Relaxed structures: monolayer α-In2Se3 (octahedral In down) on V(100)

The learned potential PET-MAD placed the sheet on the contact. DFT then relaxed the sheet and the contact's outer planes.

The sheet on a slab of the contact (In6Se9V30), relaxed in r2SCAN+rVV10:
45
Lattice="4.0278 0 0 -2.0139 10.4646 0 0 0 31.4228" pbc="T T F"
V 2.014 0 7.076
V 0 2.093 7.076
V 2.014 4.186 7.076
V 0 6.279 7.076
V 2.014 8.372 7.076
V 0 0 8.442
V 2.014 2.093 8.442
V 0 4.186 8.442
V 2.014 6.279 8.442
V 0 8.372 8.442
V 2.014 0 9.943
V 0 2.093 9.943
V 2.014 4.186 9.943
V 0 6.279 9.943
V 2.014 8.372 9.943
V 0 0 11.541
V 2.014 2.093 11.541
V 0 4.186 11.541
V 2.014 6.279 11.541
V 0 8.372 11.541
V 2.013 -0.001 12.965
V -0.001 2.094 12.995
V 2.013 4.184 13.021
V -0.001 6.283 13.023
V 2.013 8.37 12.996
V 4.026 0.007 14.407
V 2.013 2.053 14.424
V -0.004 8.42 14.413
V -0.003 4.168 14.507
V 2.012 6.284 14.505
Se -0.002 10.463 15.829
Se 2.011 3.948 15.899
Se -0.002 6.523 15.879
In 1.989 8.507 18.802
In -0.024 4.924 18.924
In 1.982 1.653 18.973
Se 1.99 6.19 20.481
Se -0.025 9.685 20.458
Se -0.031 2.699 20.676
In 1.981 6.156 23.005
In -0.032 9.666 22.979
In -0.034 2.686 23.193
Se -0.032 7.339 24.218
Se -0.032 0.301 24.288
Se 1.98 3.897 24.378

The sheet on a slab of the contact (In6Se9V35), relaxed in r2SCAN+rVV10:
50
Lattice="4.0278 0 0 -2.0139 10.4646 0 0 0 32.9539" pbc="T T F"
V 0 0 7.053
V 2.014 2.093 7.053
V 0 4.186 7.053
V 2.014 6.279 7.053
V 0 8.372 7.053
V 2.014 0 8.44
V 0 2.093 8.44
V 2.014 4.186 8.44
V 0 6.279 8.44
V 2.014 8.372 8.44
V 0 0 9.94
V 2.014 2.093 9.94
V 0 4.186 9.94
V 2.014 6.279 9.94
V 0 8.372 9.94
V 2.014 0 11.504
V 0 2.093 11.504
V 2.014 4.186 11.504
V 0 6.279 11.504
V 2.014 8.372 11.504
V 0 0 13.058
V 2.014 2.093 13.058
V 0 4.186 13.058
V 2.014 6.279 13.058
V 0 8.372 13.058
V 0.002 2.091 14.5
V 2.019 4.186 14.525
V 0.004 10.461 14.526
V 0.008 6.276 14.557
V 2.02 8.374 14.557
V 0.012 0.045 15.962
V 2.019 2.093 15.955
V 0.013 4.137 15.968
V 2.032 6.252 16.055
V 0.016 8.383 16.056
Se 0.003 2.088 17.387
Se 0.02 6.035 17.44
Se 2.03 8.611 17.433
In 2.479 0.049 20.369
In 0.619 3.669 20.517
In 2.515 6.979 20.503
Se 0.481 1.241 22.016
Se 0.508 8.213 22.076
Se 2.619 4.723 22.219
In 0.524 1.163 24.536
In 0.531 8.121 24.599
In 2.561 4.652 24.737
Se 2.537 2.271 25.839
Se -1.484 9.315 25.803
Se 0.549 5.849 25.942
